Relaxed point defects in BaO2 (I4/mmm)

Each is one defect in a periodic cell, named by the atoms that it adds and removes. Nearby atoms may have rearranged, and its site needn't be the most stable one. Unless it was free, the lattice is the bulk crystal's, which may come from another functional.

One O vacancy (Ba16O31, charge -4), loosely relaxed in r2SCAN:
47
Lattice="0 -7.6205 -6.8585 -7.6205 0 -6.8585 7.6205 0 -6.8585" pbc="T T T"
Ba 1.719 -5.923 -17.271
Ba -1.911 -5.708 -16.937
O -3.801 -7.603 -16.379
O -0.012 -3.831 -16.398
O 1.901 -5.719 -14.48
O -1.923 -5.646 -14.406
Ba 0.217 -3.561 -13.67
Ba 4.098 -7.381 -13.644
O -5.67 -5.653 -13.046
O 1.968 -5.652 -12.988
O -1.947 -1.973 -13.042
O -1.897 -5.74 -12.924
O 6.32 -6.419 -12.277
O 1.322 -1.202 -12.272
O -3.821 -3.816 -11.202
O 0 -7.616 -11.13
O 3.812 -3.811 -11.106
O 3.724 -7.606 -11.011
O 0.022 -3.866 -11.031
Ba -1.721 -1.701 -10.406
Ba 1.893 -5.725 -10.337
Ba -1.966 -5.644 -10.324
Ba -5.662 -1.97 -10.33
Ba 1.916 -1.914 -10.07
O -3.792 -3.784 -9.722
O -0.007 -7.613 -9.642
O 3.814 -3.811 -9.607
O 0.013 -3.791 -9.539
O -0.002 -0.001 -9.497
O 3.803 -0.013 -9.518
O -2.112 -5.482 -7.862
O -5.533 -2.123 -7.869
O 1.91 -5.707 -7.674
O 5.71 -1.912 -7.671
O -1.904 -1.892 -7.619
O 1.933 -1.962 -7.547
Ba -3.82 -3.8 -7.067
Ba 3.805 -3.809 -6.882
Ba 0.005 -0.001 -6.932
Ba -0.222 -4.076 -6.805
Ba -4.09 -0.226 -6.785
O -1.965 -1.97 -6.128
O 1.881 -1.893 -6.064
O -0.028 -3.754 -4.172
O -3.717 -0.012 -4.15
Ba -1.891 -1.894 -3.479
Ba 0.012 -0.008 -0.205

One O vacancy (Ba16O31, charge -5, atomic moments summing to 0.9 μB), loosely relaxed in r2SCAN:
47
Lattice="0 -7.6205 -6.8585 -7.6205 0 -6.8585 7.6205 0 -6.8585" pbc="T T T"
Ba 1.856 -5.764 -17.089
Ba -1.83 -5.685 -16.983
O -3.709 -7.564 -16.501
O -0.007 -3.765 -16.403
O 0.121 -7.499 -16.325
O 1.996 -5.625 -14.492
O -1.946 -5.668 -14.419
Ba 0.054 -7.565 -13.79
Ba 4.074 -7.486 -13.637
Ba 0.141 -3.534 -13.639
O -2.202 -2.204 -13.185
O 2.024 -5.592 -13.007
O -1.953 -5.822 -12.937
O -5.767 -5.743 -12.689
O 6.007 -7 -12.114
O 0.621 -1.603 -12.116
O -0.084 -4.139 -11.06
O -3.889 -3.895 -11.109
O 3.859 -3.759 -11.14
Ba -1.601 -1.599 -10.671
Ba 1.928 -5.693 -10.398
Ba -1.958 -5.661 -10.238
Ba -5.663 -1.964 -10.234
Ba 1.932 -1.828 -10.128
O -3.574 -3.576 -9.688
O 0.008 -7.615 -9.616
O 3.866 -3.752 -9.641
O 0.054 -3.713 -9.639
O 3.853 -0.002 -9.546
O 1.942 -5.689 -7.937
O -1.973 -5.46 -7.702
O -5.46 -1.982 -7.702
O 5.809 -1.808 -7.704
O 1.946 -1.951 -7.564
O -1.828 -1.809 -7.642
Ba 0.106 -7.511 -6.977
Ba -3.726 -3.728 -7.026
Ba 3.65 -3.971 -6.861
Ba -0.004 -3.943 -6.943
Ba -3.956 -0.011 -6.942
O -1.897 -1.916 -6.149
O 1.813 -1.942 -6.081
O -0.043 -3.783 -4.184
O 3.473 -0.088 -4.2
O -3.787 -0.038 -4.185
O -0.024 -0.02 -4.249
Ba -1.872 -1.868 -3.499
